Relaxed structures from a DFT study of the gas-phase silylation RuCl2(CO)3 + SiH4 → Ru(SiH3)Cl(CO)3 + HCl

They can include metastable forms and fragments. Learned potentials proposed many of the starting structures.

The reactants' complex (3 C, 2 Cl, 4 H, 3 O, 1 Ru and 1 Si atoms, singlet), relaxed in ωB97X-D3(BJ):
14
pbc="F F F"
Ru -0.403 -0.477 -0.072
C 0.606 -1.93 -0.808
O 1.208 -2.798 -1.218
C -0.945 0.289 -1.745
O -1.275 0.761 -2.721
C -2.007 -1.522 0.153
O -2.948 -2.121 0.329
Cl -1.602 1.312 0.95
Cl 0.282 -1.32 2.04
Si 1.336 1.615 0.71
H 2.809 1.538 0.505
H 0.809 2.77 -0.037
H 1.015 1.514 2.133
H 1.114 0.37 -0.219
